Relaxed point defects in V3Ni2Si (Fd-3m)

Each is one defect in a periodic cell, named by the atoms that it adds and removes. Nearby atoms may have rearranged, and its site needn't be the most stable one. Unless it was free, the lattice is the bulk crystal's, which may come from another functional.

One V vacancy (Ni32Si16V47, net moment 76.8 μB), relaxed in r2SCAN:
95
Lattice="0 10.6095 0 -10.6095 0 0 0 0 10.6095" pbc="T T T"
Si -5.32 0.018 0.018
Si -2.637 2.653 0
Ni -3.06 0.42 0.42
Ni -4.853 2.233 0.419
Ni -8.371 5.723 0.42
Ni -10.189 7.542 0.421
V -6.665 3.921 0.687
V -1.327 9.28 0.685
V -0.637 1.326 1.326
V -9.286 3.35 1.338
V -3.99 4.615 1.317
V -5.986 6.631 1.326
V -1.982 6.631 1.326
V -3.99 8.647 1.335
V -9.286 9.911 1.314
V -1.327 3.982 1.968
V -6.665 9.341 1.965
Ni -4.853 0.419 2.233
Ni -3.06 2.232 2.232
Ni -10.189 5.72 2.232
Ni -8.371 7.539 2.233
Si -5.32 2.635 2.635
Si -2.637 0 2.653
Si -7.954 5.301 2.654
Si -10.606 7.955 2.655
Ni -7.55 3.045 3.045
Ni -5.726 4.877 3.067
Ni -2.231 8.374 3.072
Ni -0.417 10.189 3.073
V -3.976 6.625 3.337
V -9.286 1.338 3.35
V -6.665 0.687 3.921
V -1.327 1.968 3.982
V -9.929 3.967 3.967
V -3.341 3.973 3.973
V -1.32 5.987 3.985
V -6.628 7.286 3.972
V -8.644 9.294 3.968
V -4.619 9.284 3.978
V -3.99 1.317 4.615
V -9.278 6.629 4.621
Ni -5.726 3.067 4.877
Ni -7.533 4.887 4.887
Ni -0.42 8.375 4.887
Ni -2.231 10.19 4.888
Si -7.954 2.654 5.301
Si -5.306 5.303 5.303
Si -2.654 7.957 5.305
Si -10.606 10.607 5.307
Ni -8.371 0.42 5.723
Ni -10.189 2.232 5.72
Ni -3.072 5.722 5.722
Ni -4.887 7.538 5.724
V -1.32 3.985 5.987
V -6.628 9.29 5.976
V -5.986 1.326 6.631
V -1.982 1.326 6.631
V -3.976 3.337 6.625
V -9.278 4.621 6.629
V -7.275 6.631 6.631
V -0.682 6.631 6.631
V -9.278 8.641 6.633
V -3.976 9.925 6.637
V -6.628 3.972 7.286
V -1.32 9.277 7.275
Ni -10.189 0.421 7.542
Ni -8.371 2.233 7.539
Ni -4.887 5.724 7.538
Ni -3.072 7.54 7.54
Si -10.606 2.655 7.955
Si -2.654 5.305 7.957
Si -5.306 7.959 7.959
Si -7.954 10.608 7.961
Ni -2.231 3.072 8.374
Ni -0.42 4.887 8.375
Ni -7.533 8.375 8.375
Ni -5.726 10.195 8.385
V -3.99 1.335 8.647
V -9.278 6.633 8.641
V -1.327 0.685 9.28
V -6.665 1.965 9.341
V -8.644 3.968 9.294
V -4.619 3.978 9.284
V -6.628 5.976 9.29
V -1.32 7.275 9.277
V -9.929 9.295 9.295
V -3.341 9.289 9.289
V -9.286 1.314 9.911
V -3.976 6.637 9.925
Ni -0.417 3.073 10.189
Ni -2.231 4.888 10.19
Ni -5.726 8.385 10.195
Ni -7.55 10.217 10.217
Si -10.606 5.307 10.607
Si -7.954 7.961 10.608

One Ni vacancy (Ni31Si16V48, net moment 76.2 μB), relaxed in r2SCAN:
95
Lattice="0 10.6095 0 -10.6095 0 0 0 0 10.6095" pbc="T T T"
Si -5.334 0.016 0.016
Si -2.654 2.651 0.007
Si -10.594 5.276 0.016
Si -7.958 7.956 0.007
Ni -3.085 0.419 0.419
Ni -4.889 2.24 0.426
Ni -8.37 5.721 0.426
Ni -10.191 7.525 0.419
V -6.642 3.967 0.697
V -1.335 9.275 0.68
V -0.694 1.326 1.326
V -3.991 4.607 1.337
V -6.002 6.619 1.337
V -1.964 6.621 1.331
V -3.989 8.645 1.331
V -9.283 9.915 1.326
V -7.365 1.412 1.412
V -9.197 3.244 1.412
V -1.316 3.968 1.972
V -6.642 9.294 1.972
Ni -4.889 0.426 2.24
Ni -3.105 2.24 2.24
Ni -10.184 5.721 2.24
Ni -8.369 7.504 2.24
Si -2.654 0.007 2.651
Si -5.415 2.66 2.66
Si -7.949 5.195 2.66
Si -10.603 7.956 2.651
Ni -5.714 4.895 3.078
Ni -2.227 8.383 3.067
Ni -0.418 10.192 3.06
V -9.197 1.412 3.244
V -3.966 6.643 3.342
V -6.642 0.697 3.967
V -1.316 1.972 3.968
V -9.912 3.967 3.967
V -3.356 3.975 3.975
V -1.322 5.983 3.982
V -6.634 7.253 3.975
V -8.638 9.294 3.968
V -4.627 9.287 3.982
V -3.991 1.337 4.607
V -9.273 6.619 4.607
Ni -5.714 3.078 4.895
Ni -7.532 4.895 4.895
Ni -0.414 8.38 4.884
Ni -2.23 10.196 4.884
Si -7.949 2.66 5.195
Si -10.594 0.016 5.276
Si -5.306 5.304 5.304
Si -2.648 7.962 5.305
Ni -8.37 0.426 5.721
Ni -10.184 2.24 5.721
Ni -3.07 5.728 5.728
Ni -4.882 7.539 5.728
V -1.322 3.982 5.983
V -6.628 9.287 5.983
V -6.002 1.337 6.619
V -1.964 1.331 6.621
V -3.966 3.342 6.643
V -9.273 4.607 6.619
V -7.267 6.643 6.643
V -0.671 6.633 6.633
V -9.278 8.645 6.621
V -3.976 9.938 6.633
V -6.634 3.975 7.253
V -1.324 9.285 7.269
Ni -10.191 0.419 7.525
Ni -8.369 2.24 7.504
Ni -4.882 5.728 7.539
Ni -3.07 7.539 7.539
Si -7.958 0.007 7.956
Si -10.603 2.651 7.956
Si -2.648 5.305 7.962
Si -5.305 7.962 7.962
Ni -2.227 3.067 8.383
Ni -0.414 4.884 8.38
Ni -7.543 8.383 8.383
Ni -5.726 10.196 8.38
V -3.989 1.331 8.645
V -9.278 6.621 8.645
V -1.335 0.68 9.275
V -6.642 1.972 9.294
V -8.638 3.968 9.294
V -4.627 3.982 9.287
V -6.628 5.983 9.287
V -1.324 7.269 9.285
V -9.93 9.275 9.275
V -3.34 9.285 9.285
V -9.283 1.326 9.915
V -3.976 6.633 9.938
Ni -0.418 3.06 10.192
Ni -2.23 4.884 10.196
Ni -5.726 8.38 10.196
Ni -7.549 10.192 10.192

One Si vacancy (Ni32Si15V48, net moment 81.6 μB), relaxed in r2SCAN:
95
Lattice="0 10.6095 0 -10.6095 0 0 0 0 10.6095" pbc="T T T"
Si -5.305 0 0
Si -2.653 2.653 0
Si 0 5.305 0
Si -7.957 7.957 0
Ni -3.071 0.418 0.418
Ni -4.887 2.241 0.432
Ni -8.368 5.723 0.432
Ni -10.191 7.538 0.418
V -6.609 4 0.69
V -1.327 9.283 0.678
V -7.267 1.338 1.338
V -0.678 1.327 1.327
V -9.272 3.342 1.338
V -3.969 4.626 1.344
V -5.984 6.641 1.344
V -1.967 6.633 1.312
V -3.976 8.642 1.312
V -9.283 9.931 1.327
V -1.312 3.976 1.967
V -6.633 9.297 1.967
Ni -4.887 0.432 2.241
Ni -3.066 2.231 2.231
Ni -10.178 5.723 2.241
Ni -8.378 7.544 2.231
Si -2.653 0 2.653
Si -5.299 2.678 2.678
Si -7.931 5.31 2.678
Si 0 7.957 2.653
Ni -7.518 3.092 3.092
Ni -2.231 8.378 3.066
Ni -0.418 10.191 3.071
Ni -5.675 4.935 3.171
V -9.272 1.338 3.342
V -3.975 6.635 3.301
V -6.609 0.69 4
V -1.312 1.967 3.976
V -9.92 4 4
V -3.301 3.975 3.975
V -1.344 5.984 3.969
V -6.635 7.309 3.975
V -8.642 9.297 3.976
V -4.626 9.266 3.969
V -3.969 1.344 4.626
V -9.266 6.641 4.626
Ni -5.675 3.171 4.935
Ni -7.438 4.935 4.935
Ni -0.432 8.368 4.887
Ni -2.241 10.178 4.887
Si 0 0 5.305
Si -7.931 2.678 5.31
Si -2.678 7.931 5.299
Ni -8.368 0.432 5.723
Ni -10.178 2.241 5.723
Ni -3.171 5.675 5.675
Ni -4.935 7.438 5.675
V -1.344 3.969 5.984
V -6.641 9.266 5.984
V -5.984 1.344 6.641
V -1.967 1.312 6.633
V -3.975 3.301 6.635
V -9.266 4.626 6.641
V -7.309 6.635 6.635
V -0.69 6.609 6.609
V -9.297 8.642 6.633
V -4 9.92 6.609
V -6.635 3.975 7.309
V -1.338 9.272 7.267
Ni -4.935 5.675 7.438
Ni -10.191 0.418 7.538
Ni -8.378 2.231 7.544
Ni -3.092 7.518 7.518
Si -2.678 5.299 7.931
Si -5.31 7.931 7.931
Si -7.957 0 7.957
Si 0 2.653 7.957
Ni -2.231 3.066 8.378
Ni -0.432 4.887 8.368
Ni -7.544 8.378 8.378
Ni -5.723 10.178 8.368
V -3.976 1.312 8.642
V -9.297 6.633 8.642
V -1.327 0.678 9.283
V -6.633 1.967 9.297
V -8.642 3.976 9.297
V -4.626 3.969 9.266
V -6.641 5.984 9.266
V -1.338 7.267 9.272
V -9.931 9.283 9.283
V -3.342 9.272 9.272
V -9.283 1.327 9.931
V -4 6.609 9.92
Ni -0.418 3.071 10.191
Ni -2.241 4.887 10.178
Ni -5.723 8.368 10.178
Ni -7.538 10.191 10.191
